Relaxed structures from a DFT study of these cases:
- solid C4H11ClGe (SMILES [CH3][Ge]([CH3])([CH3])[CH2]Cl); molecular crystal, 4 formula units per primitive cell, hypothetical packing copied from the Si analogue
- gaseous C4H11ClGe (SMILES [CH3][Ge]([CH3])([CH3])[CH2]Cl); 4 formula units per primitive cell, hypothetical packing copied from the Si analogue

They can include metastable forms, forms that only their symmetry keeps from distorting, and reference structures, such as a clean host or a free molecule. Many lattices were held, and may come from another functional.

The crystal (C4H11ClGe), relaxed in rev-vdW-DF2 with the lattice free:
{"group": "Pna2_1", "cell": {"a": 13.803, "b": 6.313, "c": 8.404}, "sites": [["C", "4a", 0.0535, 0.2862, 0.8641], ["C", "4a", 0.1014, 0.2245, 0.225], ["C", "4a", 0.1492, 0.8471, 0.9715], ["C", "4a", 0.2226, 0.7697, 0.4723], ["Cl", "4a", 0.094, 0.2748, 0.6593], ["Ge", "4a", 0.1481, 0.1531, 0.0109], ["H", "4a", 0.0167, 0.7957, 0.3689], ["H", "4a", 0.0258, 0.1718, 0.2396], ["H", "4a", 0.0426, 0.4543, 0.8925], ["H", "4a", 0.0783, 0.7785, 0.002], ["H", "4a", 0.1045, 0.3972, 0.2424], ["H", "4a", 0.1463, 0.1478, 0.3163], ["H", "4a", 0.1654, 0.8151, 0.8454], ["H", "4a", 0.1689, 0.6775, 0.5401], ["H", "4a", 0.2049, 0.7586, 0.3448], ["H", "4a", 0.2056, 0.7726, 0.0453], ["H", "4a", 0.2186, 0.9363, 0.5097]]}

A free molecule (4 C, 1 Cl, 1 Ge and 11 H atoms), relaxed in rev-vdW-DF2:
17
pbc="F F F"
H 1.949 -0.854 -1.536
H 1.742 -1.931 -0.13
H 0.611 -2.032 -1.509
H -1.642 1.706 -0.9
H -1.515 0.336 -2.039
H -0.252 1.598 -2.018
H 1.668 0.62 1.844
H 0.432 1.891 1.63
H 1.808 1.781 0.495
H -0.74 -1.548 1.876
H -1.871 -1.648 0.498
Cl -2.362 0.181 1.923
C 1.207 -1.346 -0.891
C -0.943 1.016 -1.391
C 1.1 1.198 1.101
C -1.247 -0.968 1.093
Ge 0.055 0.002 -0.045
